Relaxed structures: amorphous SiO2/HfO2 with an oxide layer of 75% Ho and 25% Ga

Each slab has the added oxide between SiO2 below and HfO2 above. Learned potentials melted, quenched and relaxed it. DFT then relaxed only its middle, for up to 12 steps.

A slab (Ga2Hf24Ho6O108Si24), relaxed in r2SCAN:
164
Lattice="10.5 0 0 0 10.5 0 0 0 29" pbc="T T F"
O 7.79 6.24 5.267
O 4.939 6.402 5.319
O 10.41 6.859 5.257
O 6.233 4.165 5.492
O 9.533 4.225 5.597
O 2.525 7.428 5.642
O 0.733 9.463 5.628
O 2.498 0.951 5.807
Si 6.339 5.727 5.822
Si 9.263 5.832 5.85
O 10.414 1.648 5.913
O 7.831 2.153 5.889
Si 0.988 7.881 5.977
O 5.089 1.95 6.051
Si 1.001 0.464 6.255
Si 9.294 2.764 6.323
Si 6.422 2.822 6.36
Si 3.802 6.824 6.434
Si 3.625 1.691 6.719
O 2.949 3.075 7.205
O 6.349 5.993 7.429
O 4.55 7.909 7.399
O 3.467 5.588 7.467
O 9.305 6.053 7.474
O 0.857 7.606 7.58
O 1.061 4.887 7.816
O 0.977 0.293 7.861
O 9.174 3.035 7.946
O 6.599 3.22 7.946
O 7.126 8.416 7.904
O 3.947 0.714 7.952
Si 2.572 4.368 8.079
Si 5.906 7.375 8.134
Si 0.24 6.236 8.21
O 9.079 9.995 8.592
O 6.504 0.295 8.697
Si 7.905 3.385 8.924
Si 7.565 9.588 8.923
Si 0.055 0.02 9.151
Si 4.979 0.475 9.183
O 2.768 4.082 9.606
O 8.027 4.818 9.654
O 5.569 7.18 9.72
O 10.288 6.379 9.783
O 0.119 1.384 10.025
O 7.966 2.208 10.029
O 0.685 9.394 10.119
O 4.634 9.64 10.055
O 4.986 1.702 10.233
O 10.381 3.97 10.346
Si 9.36 5.234 10.543
O 7.194 9.013 10.453
Si 5.63 8.503 10.665
Si 0.197 2.584 11.097
Si 2.753 4.046 11.184
Si 7.967 2.03 11.64
O 4.222 3.641 11.631
Si 1.259 9.351 11.639
Si 5.206 2.395 11.662
O 1.685 2.928 11.73
O 2.652 8.502 11.681
O 2.671 5.529 11.826
O 6.682 3.061 11.98
O 8.923 5.472 12.073
O 1.633 0.337 12.176
O 7.617 0.602 12.19
O 9.48 2.384 12.178
O 5.177 8.131 12.194
O 0.153 8.611 12.569
O 4.755 1.545 12.949
Si 3.694 8.395 12.924
Ga 3.07 0.74 13.207
Si 3.176 5.573 13.418
Ho 8.695 9.674 13.374
Ho 6.983 5.376 13.463
Ho 0.092 6.604 13.624
O 4.695 5.055 13.687
O 8.493 7.403 13.689
O 3.126 7.147 13.809
O 3.675 9.652 13.904
O 1.739 4.976 14.014
O 7.03 3.552 14.604
O 2.795 1.792 14.675
O 10.039 3.548 14.8
Ho 4.885 3.018 14.957
O 7.227 9.381 15.005
O 9.981 10.203 14.979
Hf 1.418 3.226 15.278
O 6.787 6.208 15.487
Ga 8.497 3.089 15.571
Hf 8.147 7.7 15.63
O 3.202 4.123 15.747
O 10.147 6.753 15.698
O 5.088 1.597 16.573
O 8.479 1.57 16.615
Ho 3.184 0.304 16.663
O 1.151 1.677 16.703
Ho 6.701 0.069 16.938
Hf 10.185 0.176 16.861
O 4.864 9.402 17.046
O 5.186 4.049 17.124
O 1.174 4.141 17.141
O 8.422 4.154 17.131
O 8.604 9.211 17.133
O 1.37 9.518 17.083
Hf 3.195 5.212 17.382
O 8.366 6.595 17.424
Hf 10.242 5.649 17.536
Hf 6.577 5.535 17.586
O 1.758 6.606 17.633
O 4.646 6.559 17.595
O 3.151 1.658 18.445
Hf 1.301 2.671 18.623
Hf 4.994 2.666 18.577
Hf 8.42 2.74 18.64
O 6.7 1.646 18.665
O 10.12 1.601 18.699
Hf 1.313 8.31 18.677
Hf 5.005 8.276 18.659
Hf 8.427 8.1 18.808
O 6.625 6.974 19.001
O 10.197 6.971 19.001
O 3.16 4.166 19.078
O 10.166 4.179 19.143
O 3.156 9.088 19.15
O 6.704 9.458 19.065
O 6.721 4.177 19.151
O 10.152 9.462 19.15
O 1.422 2.988 20.79
O 4.92 2.987 20.79
O 8.421 2.988 20.791
O 1.419 8.238 20.791
O 4.921 8.238 20.794
O 8.421 8.238 20.794
O 1.422 0.263 20.986
O 4.923 0.262 20.986
O 8.42 0.262 20.991
O 1.424 5.513 20.983
O 4.92 5.513 20.987
O 8.421 5.511 20.99
Hf 3.172 4.399 21.275
Hf 6.67 4.399 21.275
Hf 10.172 4.399 21.274
Hf 3.171 9.65 21.275
Hf 6.671 9.649 21.28
Hf 10.171 9.648 21.278
Hf 1.422 1.735 22.373
Hf 4.922 1.734 22.374
Hf 8.421 1.734 22.375
Hf 1.423 6.983 22.373
Hf 4.921 6.983 22.376
Hf 8.422 6.983 22.376
O 3.171 3.027 22.747
O 6.667 3.026 22.746
O 10.172 3.025 22.744
O 3.167 8.277 22.745
O 10.171 8.273 22.748
O 3.173 0.587 22.8
O 6.67 0.586 22.805
O 10.172 0.586 22.8
O 3.172 5.836 22.802
O 6.67 5.837 22.8
O 10.174 5.834 22.799
O 6.671 8.276 22.751

A slab (Ga2Hf24Ho6O108Si24), relaxed in r2SCAN:
164
Lattice="10.5 0 0 0 10.5 0 0 0 29" pbc="T T F"
O 7.074 5.351 5.25
O 8.519 3.264 5.321
O 4.987 6.878 5.41
O 9.658 9.838 5.441
O 0.181 1.954 5.589
O 0.359 4.674 5.601
O 10.15 7.222 5.612
O 5.812 2.971 5.688
O 3.707 4.437 5.724
O 2.232 6.563 5.679
O 7.643 7.976 5.69
Si 7.146 3.866 5.918
Si 6.57 6.749 5.9
Si 9.993 3.36 6.012
Si 3.713 6.039 6.072
Si 9.18 8.419 6.117
Si 0.029 0.477 6.241
Si 0.732 6.16 6.181
O 3.584 1.677 6.333
Si 4.358 3.107 6.422
O 1.559 10.446 6.449
Si 2.772 0.63 7.291
O 7.267 3.893 7.543
O 6.54 6.491 7.488
O 9.819 3.483 7.623
O 9.779 0.637 7.685
O 3.912 6.239 7.676
O 9.44 8.628 7.736
O 0.684 6.24 7.811
O 3.672 9.899 7.893
O 4.418 3.445 7.992
O 2.139 1.494 8.519
Si 8.556 4.02 8.498
Si 5.299 6.483 8.5
O 8.817 5.601 8.821
Si 9.726 9.904 8.761
O 5.173 7.927 9.084
Si 10.282 6.215 9.178
Si 4.472 9.361 9.212
Si 4.552 3.874 9.521
O 5.806 10.256 9.451
O 5.459 5.323 9.647
O 0.617 10.078 9.61
O 8.465 10.347 9.68
Si 1.366 1.051 9.883
O 8.403 3.246 9.927
O 3.096 4.268 10.076
O 0.64 5.22 10.115
O 9.907 7.53 10.08
O 0.176 2.072 10.287
O 5.313 2.825 10.404
Si 7.086 9.895 10.388
O 3.566 9.159 10.531
O 7.431 8.368 10.796
Si 2.066 5.22 10.87
O 2.61 6.731 10.94
O 2.389 1.021 11.11
Si 9.413 2.667 11.081
Si 8.849 7.67 11.362
O 6.637 0.227 11.736
Si 3.475 7.926 11.656
Ho 6.236 5.785 11.893
O 8.275 6.294 11.927
O 4.919 7.346 12.013
O 8.778 1.539 12.073
O 9.828 3.815 12.121
Ho 4.738 1.936 12.215
O 1.848 4.547 12.325
O 9.617 8.647 12.399
Si 7.571 0.885 12.945
O 4.936 4.114 12.857
O 2.696 8.571 12.902
Ho 1.798 10.446 12.914
Si 0.487 4.252 13.162
O 6.482 1.867 13.622
O 3.226 1.333 13.662
O 0.012 5.591 13.923
Ga 9.352 9.14 14.139
O 8.004 10.346 14.073
O 0.791 3.051 14.225
O 6.123 5.849 14.301
Si 4.936 4.716 14.365
O 0.452 9.946 14.612
O 3.545 5.435 14.774
O 8.701 7.715 15.189
Ho 3.13 2.421 15.438
O 5.139 3.557 15.477
O 8.702 2.132 15.687
Hf 10.038 6.177 15.736
Hf 6.957 6.91 15.794
Ho 6.59 1.923 15.945
Hf 2.631 6.773 15.928
O 0.857 7.684 15.994
O 4.497 0.969 16.127
Hf 10.426 2.706 16.071
O 8.342 5.126 16.075
O 5.871 8.458 16.068
O 1.065 4.772 16.236
O 3.198 8.626 16.217
O 1.393 1.355 16.285
Hf 1.304 9.79 16.508
Hf 4.775 9.749 17.163
O 10.145 10.069 17.458
O 6.457 0.411 17.671
O 6.777 6.261 17.702
O 2.722 6.156 17.769
O 9.963 6.073 17.917
O 10.021 3.494 17.966
Hf 8.259 4.692 18.091
O 2.829 10.276 18.055
O 7.025 3.067 18.207
Hf 1.259 4.673 18.291
O 2.439 3.046 18.422
O 5.008 8.558 18.873
Hf 6.611 1.465 19.323
Hf 2.753 1.339 19.353
Ho 2.989 7.558 19.448
O 0.791 8.34 19.372
O 8.491 8.279 19.417
Hf 9.875 9.836 19.361
Hf 6.406 7.225 19.465
Ga 9.939 6.991 19.591
O 4.694 0.922 19.836
O 8.246 0.544 19.916
O 8.164 5.677 19.877
O 1.119 5.758 19.947
O 4.783 6.153 19.944
O 1.048 0.547 19.952
O 2.934 1.855 21.568
O 6.439 1.851 21.567
O 9.937 1.855 21.571
O 2.934 7.106 21.57
O 6.439 7.102 21.565
O 9.94 7.103 21.565
O 2.938 4.576 21.764
O 6.437 4.574 21.758
O 9.938 4.575 21.767
O 2.936 9.827 21.767
O 6.438 9.824 21.761
O 9.937 9.826 21.762
Hf 4.688 0.439 22.05
Hf 4.688 5.69 22.049
Hf 8.188 5.689 22.047
Hf 1.185 0.441 22.053
Hf 8.188 0.441 22.052
Hf 1.188 5.691 22.053
Hf 2.937 3.103 23.153
Hf 6.437 3.104 23.151
Hf 9.937 3.103 23.157
Hf 2.936 8.354 23.155
Hf 6.438 8.352 23.151
Hf 9.936 8.353 23.151
O 1.187 1.809 23.528
O 4.687 1.807 23.522
O 8.188 1.809 23.527
O 1.185 7.058 23.528
O 4.689 7.056 23.523
O 8.188 7.058 23.521
O 4.688 4.249 23.576
O 1.188 4.252 23.581
O 8.184 4.251 23.578
O 1.184 9.501 23.579
O 4.688 9.498 23.577
O 8.186 9.5 23.578

A slab (Ga2Hf24Ho6O108Si24), relaxed in r2SCAN:
164
Lattice="10.5 0 0 0 10.5 0 0 0 29" pbc="T T F"
O 1.726 0.815 5.269
O 8.563 4.352 5.322
O 8.873 7.211 5.402
O 9.904 9.843 5.39
O 4.494 1.259 5.467
O 7.326 1.817 5.593
O 9.898 2.016 5.627
O 2.766 3.223 5.65
Si 0.227 0.651 5.931
O 5.592 3.574 5.874
O 6.58 5.995 5.931
Si 2.967 1.622 5.961
Si 8.563 2.838 6.008
Si 8.208 5.837 5.978
Si 5.797 2.002 6.135
O 1.761 5.754 6.154
Si 9.53 8.482 6.217
Si 2.728 4.519 6.603
Si 5.654 4.928 6.739
O 0.451 7.987 6.771
O 4.114 5.325 6.865
Si 1.43 6.865 7.305
O 8.553 8.902 7.431
O 0.432 0.506 7.546
O 8.64 5.703 7.549
O 2.876 1.287 7.555
O 8.455 3.114 7.622
O 5.712 1.647 7.706
O 4.436 9.673 7.716
O 2.737 7.598 7.936
O 2.188 3.916 8.019
O 6.353 4.644 8.185
Si 7.969 4.474 8.396
Si 5.333 0.279 8.494
Si 1.719 0.686 8.53
O 0.811 6.047 8.557
Si 3.454 8.797 8.689
O 6.681 10.021 8.848
Si 8.082 9.222 8.928
O 2.209 9.756 9.111
Si 1.648 4.836 9.262
O 4.552 0.72 9.84
O 1.286 1.487 9.83
O 7.918 7.845 9.808
O 9.072 10.142 9.801
O 4.297 8.263 9.934
O 8.259 4.404 9.992
O 0.616 4 10.232
O 2.801 5.43 10.172
Ho 10.169 0.953 10.964
Ho 3.798 6.825 11.318
Si 4.275 0.982 11.383
Si 7.875 7.826 11.415
O 3.686 2.481 11.487
Si 8.253 4.908 11.523
O 7.342 6.277 11.71
Si 0.455 4.053 11.835
O 6.731 8.867 11.966
O 5.75 0.838 12.12
O 9.77 5.187 12.079
O 3.258 10.451 12.109
O 4.495 4.909 12.288
O 9.192 8.028 12.299
O 10.207 2.725 12.467
Si 3.446 3.708 12.504
O 2.349 7.936 12.457
O 0.649 10.132 12.494
O 7.517 3.94 12.604
O 1.891 4.254 12.556
O 8.391 0.384 12.743
Si 6.848 10.317 12.668
Si 2.158 9.521 12.857
Ga 9.633 9.467 13.353
Ho 6.111 5.511 13.669
O 4.663 7.191 13.847
O 3.733 3.079 13.966
Ho 8.69 2.97 14.121
O 6.542 10.028 14.298
O 2.296 9.381 14.448
O 0.774 6.747 14.544
O 7.384 6.987 14.62
Hf 2.698 7.327 14.606
O 6.065 1.999 14.682
O 9.401 8.936 15.036
Si 4.827 3.014 15.136
Hf 9.433 6.923 15.073
O 8.857 4.773 15.25
O 5.62 4.382 15.408
Si 6.652 0.713 15.465
Ho 5.853 8.215 15.46
O 8.188 1.271 15.727
O 3.045 5.586 15.73
O 3.79 8.206 16.186
O 4.065 2.216 16.301
O 5.911 10.497 16.712
O 9.39 6.941 17.163
Ho 8.247 4.945 17.381
O 6.812 7.34 17.436
O 9.599 3.238 17.498
O 6.985 3.078 17.576
O 1.741 3.3 17.586
Hf 2.843 5.117 17.557
O 1.659 6.898 17.644
Hf 8.437 1.655 17.781
O 2.251 10.348 17.815
Hf 3.147 1.796 17.95
O 8.028 10.143 17.937
Hf 3.105 8.385 17.983
Ga 8.428 8.356 18.019
O 4.091 6.493 18.449
O 4.11 3.739 18.497
O 4.799 1.31 19.016
O 10.013 1.348 19.043
O 9.998 8.659 19.038
O 4.784 8.862 18.983
Hf 6.185 10.293 18.971
Hf 0.423 3.373 19.092
Hf 5.833 3.18 19.177
O 9.718 5.128 19.15
Hf 0.389 6.757 19.159
Hf 5.846 6.953 19.163
Hf 0.765 10.294 19.236
O 6.766 5.102 19.436
O 7.26 1.557 19.613
O 1.744 5.078 19.583
O 1.916 1.647 19.683
O 1.908 8.524 19.712
O 7.23 8.494 19.687
O 0.715 3.317 21.282
O 5.965 3.317 21.288
O 0.713 6.818 21.283
O 5.962 6.819 21.288
O 0.712 10.317 21.283
O 5.961 10.318 21.289
O 3.243 3.318 21.482
O 8.492 3.319 21.485
O 3.241 6.817 21.482
O 8.49 6.821 21.486
O 3.24 10.318 21.483
O 8.489 10.319 21.486
Hf 2.129 1.568 21.766
Hf 7.378 1.569 21.774
Hf 2.13 5.066 21.767
Hf 7.38 5.069 21.772
Hf 2.128 8.568 21.767
Hf 7.376 8.569 21.775
Hf 4.715 3.317 22.872
Hf 9.967 3.318 22.87
Hf 4.713 6.816 22.872
Hf 9.966 6.818 22.87
Hf 4.712 10.317 22.873
Hf 9.966 10.318 22.87
O 0.76 1.569 23.238
O 6.009 1.567 23.245
O 0.761 5.066 23.238
O 6.01 5.067 23.242
O 0.761 8.568 23.241
O 6.008 8.568 23.247
O 3.568 1.569 23.295
O 8.82 1.569 23.298
O 3.569 5.068 23.296
O 8.822 5.071 23.297
O 3.568 8.568 23.294
O 8.821 8.57 23.299

A slab (Ga2Hf24Ho6O108Si24), relaxed in r2SCAN:
164
Lattice="10.5 0 0 0 10.5 0 0 0 29" pbc="T T F"
O 9.453 1.031 5.287
O 2.692 1.472 5.3
O 0.976 9.902 5.279
O 3.265 4.152 5.522
O 4.354 6.725 5.545
O 9.105 8.671 5.486
O 3.424 9.337 5.472
O 8.498 3.562 5.669
Si 9.963 10.041 5.799
O 0.69 3.065 5.918
Si 2.359 10.477 5.894
Si 2.338 2.895 6.05
O 5.934 4.643 5.957
O 8.193 6.123 6.013
Si 9.647 2.476 6.082
Si 4.397 5.188 6.16
Si 4.208 8.184 6.292
Si 7.524 4.675 6.397
Si 8.807 7.499 6.619
O 5.645 8.907 6.571
O 9.979 10.101 7.421
O 2.252 0.192 7.526
O 10.143 7.243 7.482
O 9.347 2.107 7.645
O 2.799 2.696 7.606
O 3.351 7.867 7.645
O 3.961 5.355 7.729
O 7.769 8.031 7.726
O 7.481 0.161 7.773
Si 6.704 9.219 7.756
O 7.533 4.379 7.984
Si 9.003 0.622 8.202
Si 2.952 1.328 8.471
Si 3.072 6.487 8.481
O 1.5 6.109 8.614
O 4.458 0.77 8.735
Si 0.064 6.734 8.948
O 5.977 8.896 9.162
O 9.511 5.6 9.38
Si 8.088 4.807 9.511
O 6.708 1.897 9.696
O 9.06 0.751 9.797
O 2.05 1.44 9.816
O 3.721 6.615 9.91
Si 5.311 1.212 10.064
O 0.259 7.852 10.128
O 8.576 3.436 10.378
Si 8.105 1.869 10.515
O 7.146 5.595 10.528
Si 6.166 9.018 10.748
O 4.497 2.195 11.035
O 5.611 10.481 11.05
Si 1.347 1.24 11.278
O 0.634 10.236 11.299
Si 3.726 7.22 11.367
Si 0.918 8.606 11.425
O 7.609 8.752 11.413
O 5.2 7.952 11.53
O 2.515 8.304 11.524
O 0.325 2.357 11.774
O 8.139 1.506 12.079
O 2.538 1.145 12.386
O 3.731 6.001 12.377
Ho 7.186 6.751 12.393
Si 4.005 1.777 12.526
Ho 9.231 3.386 12.756
O 0.136 8.316 12.808
Ho 9.036 9.865 12.928
O 4.12 3.172 13.317
O 8.839 5.54 13.265
O 4.848 0.704 13.427
Ga 4.197 6.297 14.081
O 8.123 8.277 14.09
O 5.907 6.883 14.202
O 9.11 2.352 14.644
O 6.56 3.581 14.597
Ga 9.167 6.784 14.596
Si 4.98 3.482 14.66
O 2.898 7.272 14.832
O 10.279 10.43 14.751
Si 4.699 0.385 15.015
O 4.209 4.798 15.223
Ho 1.44 8.707 15.265
O 3.149 0.07 15.441
Si 10.174 1.401 15.439
O 1.094 2.171 15.394
O 5.828 9.859 15.471
O 4.66 2.08 15.605
O 0.142 6.938 15.627
Hf 6.562 7.928 15.887
O 8.137 6.599 16.184
Ho 7.741 3 16.394
Hf 2.65 1.841 16.52
Ho 2.977 6.108 16.748
O 4.917 7.315 16.914
O 9.547 1.397 16.961
O 1.928 8.104 17.251
O 3.158 3.681 17.411
Hf 9.82 6.17 17.51
O 6.553 1.619 17.601
O 8.93 4.337 17.607
O 1.105 5.197 17.629
O 6.305 4.265 17.784
O 6.989 8.34 17.901
O 1.514 1.078 17.954
O 4.044 1.068 17.971
Hf 4.893 2.889 18.308
O 10.03 8.003 18.508
Hf 10.166 1.223 18.935
O 3.303 6.503 18.946
Hf 4.977 7.849 18.889
Hf 1.618 8.017 19.201
Hf 2.003 4.414 19.337
Hf 7.659 4.394 19.27
O 8.575 6.183 19.29
O 8.758 10.256 19.309
Hf 7.102 0.914 19.363
O 8.589 2.438 19.376
O 3.42 9.244 19.364
Hf 2.799 0.677 19.522
Hf 8.177 8.186 19.452
O 0.744 2.837 19.801
O 3.428 2.829 19.765
O 0.938 10.036 19.837
O 6.123 2.76 19.923
O 0.926 6.187 19.933
O 6.038 6.499 19.86
O 6.108 9.678 19.866
O 2.09 1.049 21.497
O 7.341 1.048 21.498
O 2.09 4.543 21.495
O 7.339 4.545 21.5
O 2.088 8.048 21.492
O 7.338 8.046 21.497
O 4.812 1.044 21.686
O 10.062 1.051 21.693
O 4.812 4.54 21.691
O 10.06 4.547 21.691
O 4.811 8.042 21.689
O 10.061 8.048 21.693
Hf 0.68 2.799 21.981
Hf 5.93 2.793 21.98
Hf 0.675 6.296 21.976
Hf 5.926 6.292 21.98
Hf 0.676 9.799 21.979
Hf 5.927 9.794 21.979
Hf 3.344 1.042 23.08
Hf 8.593 1.048 23.084
Hf 3.341 4.54 23.081
Hf 8.592 4.545 23.084
Hf 3.339 8.042 23.078
Hf 8.589 8.046 23.083
O 2.045 6.297 23.448
O 2.049 2.797 23.456
O 4.491 2.789 23.505
O 7.298 2.796 23.456
O 9.741 2.799 23.509
O 4.486 6.291 23.504
O 7.294 6.299 23.455
O 9.737 6.295 23.505
O 2.046 9.794 23.452
O 4.488 9.793 23.502
O 7.296 9.796 23.455
O 9.738 9.798 23.504

A slab (Ga2Hf24Ho6O108Si24), relaxed in r2SCAN:
164
Lattice="10.5 0 0 0 10.5 0 0 0 29" pbc="T T F"
O 9.097 1.572 5.111
O 8.231 4.339 5.199
O 7.171 6.848 5.201
O 8.261 9.441 5.256
O 0.413 10.182 5.5
Si 9.341 0.075 5.762
Si 8.939 3.014 5.903
O 5.529 4.785 5.871
Si 7.1 5.345 5.881
Si 7.196 8.347 5.889
O 5.653 8.899 5.906
O 3.192 10.084 5.852
O 5.599 0.946 6.085
O 2.897 3.779 6.324
O 10.487 3.394 6.413
Si 4.717 10.113 6.472
Si 1.708 10.411 6.484
O 1.726 1.472 6.922
O 7.702 2.66 6.926
Si 4.393 4.19 6.929
Si 1.526 3.075 6.987
Si 6.295 1.896 7.223
O 9.164 0.213 7.379
O 7.541 5.536 7.441
O 7.702 8.119 7.418
O 5.116 2.912 7.625
O 1.435 9.415 7.74
O 4.487 10.1 8.081
O 4.138 5.215 8.162
O 6.744 0.899 8.415
Si 7.386 6.855 8.384
O 1.603 3.578 8.521
Si 8.28 0.438 8.7
O 5.848 6.997 8.883
O 1.867 7.375 9.14
Si 1.542 8.939 9.247
Si 4.851 5.868 9.436
O 9.124 1.6 9.453
O 8.274 6.569 9.699
Si 4.351 10.218 9.683
O 9.181 4.103 9.926
O 8.241 9.792 9.888
O 4.51 1.263 10.112
Si 1.77 3.683 10.114
O 0.173 9.05 10.089
O 2.726 9.778 10.063
O 5.648 4.743 10.243
Si 9.611 2.666 10.544
O 1.467 5.207 10.541
O 3.831 6.488 10.503
Si 2.227 6.612 10.522
O 5.299 9.309 10.547
O 0.72 2.627 10.719
O 3.219 3.372 10.706
Si 8.665 5.376 10.759
Si 9.397 9.416 11.002
Si 4.073 2.173 11.392
O 1.834 7.611 11.741
Si 5.949 4.435 11.803
O 7.516 4.851 11.818
O 9.727 5.976 11.781
O 10.025 0.051 11.998
O 9.036 2.469 12.03
O 5.394 2.928 12.046
O 8.568 8.409 12.023
Ho 6.478 9.39 12.306
O 3.239 1.269 12.405
Ho 2.455 9.802 12.508
O 7.569 0.527 12.855
Si 9.059 1.102 12.935
O 5.396 5.402 12.996
Ga 8.931 6.894 13.122
O 4.425 9.272 13.204
O 2.813 5.527 13.315
Ga 1.654 6.878 13.454
Si 4.207 5.717 14.074
O 10.468 6.641 14.152
O 1.826 8.542 14.23
O 9.755 1.271 14.348
O 7.901 6.62 14.6
O 6.483 8.876 14.64
Si 4.837 8.789 14.704
O 4.465 7.19 14.754
O 4.363 4.714 15.338
Hf 10.111 5.113 15.574
O 8.504 4.15 15.901
O 1.716 6.063 15.852
O 9.606 9.127 15.911
O 4.306 9.759 15.85
Hf 0.879 8.099 16.04
Ho 6.58 5.061 16.057
Hf 7.776 8.17 16.076
O 0.699 3.511 16.198
Ho 10.291 0.732 16.331
O 1.577 10.014 16.347
Hf 2.613 4.343 16.602
O 3.681 2.445 16.794
O 9.684 6.663 16.791
Hf 3.237 0.374 17.147
O 6.628 6.924 17.137
O 7.128 9.485 17.502
O 1.428 1.489 18.009
O 6.448 4.093 17.95
O 3.85 4.777 18.118
O 1.135 7.895 18.052
O 9.096 1.147 18.203
O 1.286 4.873 18.292
Ho 10.302 3.131 18.449
O 3.564 9.204 18.447
Hf 4.796 2.987 18.642
Hf 10.086 6.721 18.81
O 4.039 1.099 18.929
Ho 5.517 8.094 18.905
O 9.085 4.944 19.125
Hf 8.079 10.072 19.093
O 9.029 8.319 19.155
Hf 2.245 8.382 19.701
Hf 7.184 4.791 19.766
Hf 2.619 5.143 19.811
O 3.627 6.887 19.77
Hf 2.242 1.495 19.882
O 3.402 3.267 20.051
O 6.394 9.809 20.059
O 6.139 3.155 20.245
O 6.322 6.471 20.153
O 1.365 10.138 20.236
O 0.843 2.951 20.267
O 1.021 6.615 20.271
O 2.283 1.323 21.913
O 7.535 1.331 21.919
O 2.285 4.827 21.914
O 7.535 4.821 21.919
O 2.284 8.325 21.918
O 7.534 8.325 21.919
O 5.007 1.327 22.109
O 10.256 1.325 22.108
O 5.007 4.825 22.112
O 10.257 4.827 22.11
O 5.008 8.325 22.113
O 10.256 8.326 22.112
Hf 0.871 3.076 22.395
Hf 6.125 3.076 22.405
Hf 0.873 6.577 22.4
Hf 6.121 6.574 22.402
Hf 0.872 10.076 22.398
Hf 6.122 10.077 22.4
Hf 3.535 1.324 23.498
Hf 8.788 1.325 23.503
Hf 3.535 4.823 23.501
Hf 8.787 4.824 23.503
Hf 3.536 8.324 23.502
Hf 8.787 8.325 23.502
O 2.241 3.076 23.868
O 4.683 3.073 23.927
O 7.492 3.078 23.882
O 9.935 3.074 23.924
O 2.241 6.576 23.875
O 4.683 6.574 23.927
O 7.492 6.577 23.875
O 9.934 6.575 23.926
O 2.241 10.079 23.873
O 4.682 10.075 23.924
O 7.492 10.079 23.873
O 9.934 10.076 23.926

A slab (Ga2Hf24Ho6O108Si24), relaxed in r2SCAN:
164
Lattice="10.5 0 0 0 10.5 0 0 0 29" pbc="T T F"
O 8.393 4.509 5.129
O 8.244 7.063 5.119
O 7.973 9.884 5.203
O 0.347 5.81 5.34
O 7.394 2.097 5.471
O 5.726 4.216 5.604
O 3.001 4.612 5.633
Si 9.213 5.822 5.655
O 9.852 1.128 5.807
Si 7.237 3.66 5.907
Si 8.248 0.815 5.979
Si 8.273 8.459 5.96
O 0.649 3.451 6.05
Si 1.443 4.853 6.143
O 4.195 2.248 6.24
Si 4.308 3.884 6.327
O 9.821 8.393 6.397
Si 0.405 1.994 6.687
O 1.873 1.411 6.938
O 1.326 9.439 7.207
Si 3.43 1.327 7.328
O 9.158 5.789 7.282
O 7.431 8.527 7.375
O 3.8 10.243 7.432
O 7.784 0.582 7.533
O 7.485 3.846 7.52
O 1.698 5.361 7.674
Si 0.031 8.687 7.8
O 4.382 4.26 7.931
O 3.086 7.684 7.994
O 10.147 2.132 8.083
Si 2.68 9.255 8.055
Si 8.338 4.94 8.378
Si 7.905 9.722 8.414
Si 1.965 6.646 8.613
O 0.535 7.417 8.67
O 9.495 9.501 8.744
O 3.798 1.893 8.8
Si 3.422 3.458 9.093
O 1.753 3.378 9.17
O 9.617 4.337 9.239
Si 0.137 3.1 9.301
O 7.398 5.584 9.521
O 2.567 9.678 9.615
O 7.16 9.816 9.797
O 2.352 6.186 10.087
O 3.839 3.923 10.583
O 10.354 2.366 10.735
Si 7.39 5.181 11.129
O 5.64 8.213 11.068
Si 2.335 9.647 11.199
Si 6.825 9.304 11.287
O 7.478 3.593 11.384
O 1.437 0.407 11.562
Si 2.16 6.726 11.611
O 1.63 8.269 11.605
O 6.039 5.757 11.848
O 8.624 5.937 11.847
O 4.255 1.808 11.93
O 6.251 0.227 11.958
Si 0.766 1.798 11.956
Si 3.5 3.215 11.995
O 3.688 9.764 12.124
O 1.922 2.912 12.248
O 3.65 6.771 12.246
Si 5.237 7.108 12.205
O 7.956 8.843 12.29
O 1.079 5.862 12.398
Si 4.748 0.434 12.53
Ho 8.117 2.225 12.782
O 10.203 1.469 13.127
O 4.146 4.043 13.224
Hf 9.816 5.965 13.374
O 5.596 7.817 13.631
O 9.15 3.905 13.943
O 4.836 0.384 14.132
O 10.016 7.836 14.069
O 6.464 2.963 14.208
Ho 7.768 8.382 14.372
Si 5.035 3.74 14.537
O 8.239 0.248 14.793
O 8.109 6.154 14.91
Ho 4.08 8.886 14.9
O 1.804 9.504 14.998
O 1.342 2.346 15.064
Ga 0.217 3.767 15.064
O 0.606 5.56 15.087
Ho 0.02 0.352 15.161
O 2.976 7.088 15.292
O 5.536 5.062 15.364
Hf 1.034 7.684 15.477
O 3.943 3.193 15.642
Ho 6.355 0.804 15.704
Hf 7.659 4.398 15.659
O 6.099 8.916 15.997
O 9.441 3.597 16.449
Ho 3.636 5.472 16.523
O 10.081 8.949 16.511
Hf 2.636 1.984 16.66
O 6.538 2.708 16.676
O 4.09 0.501 16.786
O 0.717 1.295 17.218
O 1.908 3.875 17.521
O 1.384 7.297 17.523
O 6.618 0.101 17.823
O 4.46 7.294 17.845
O 7.231 4.807 17.881
Hf 6.248 8.396 17.948
O 8.008 7.593 18.035
Hf 10.454 2.931 18.104
Ga 5.87 3.499 18.14
Hf 9.949 8.196 18.296
O 4.393 4.537 18.425
O 3.381 2.1 18.678
Hf 4.604 0.537 18.777
O 8.662 2.403 18.886
O 10.102 5.059 18.902
Hf 2.735 7.774 18.974
O 3.513 9.54 19.142
O 9.188 9.783 19.311
Hf 7.79 0.662 19.352
O 5.965 2.149 19.497
Hf 2.704 3.914 19.474
Hf 8.335 4.819 19.52
O 1.041 8.873 19.5
O 1.067 2.55 19.761
O 6.108 9.391 19.826
O 2.26 5.987 19.914
O 7.58 6.41 20.587
O 9.871 7.541 20.832
O 9.353 3.684 21.038
O 4.251 4.045 21.134
O 6.882 0.664 21.243
Hf 0.176 9.575 21.208
O 4.269 0.666 21.294
O 9.589 0.768 21.271
O 6.779 4.111 21.253
O 4.319 7.515 21.258
O 1.497 4.138 21.477
Hf 0.828 6.134 21.459
Hf 5.759 2.392 21.629
Hf 0.427 2.336 21.736
Hf 5.865 5.925 21.66
O 1.569 0.479 21.801
O 1.591 8.083 22.007
Hf 5.666 9.605 21.972
Hf 8.44 7.347 22.331
O 6.464 7.874 22.461
Hf 8.351 4.039 22.655
O 9.744 5.771 22.667
Hf 8.219 0.725 22.808
Hf 3.045 4.141 22.779
O 9.179 9.246 22.77
Hf 3.144 0.862 22.94
Hf 3.285 7.488 22.916
O 7.113 2.478 23.138
O 4.392 2.462 23.17
O 7.314 5.713 23.157
O 4.47 5.753 23.178
O 2.015 5.897 23.221
O 9.588 2.395 23.289
O 1.914 2.471 23.342
O 3.846 9.443 23.365
O 6.603 10.282 23.547
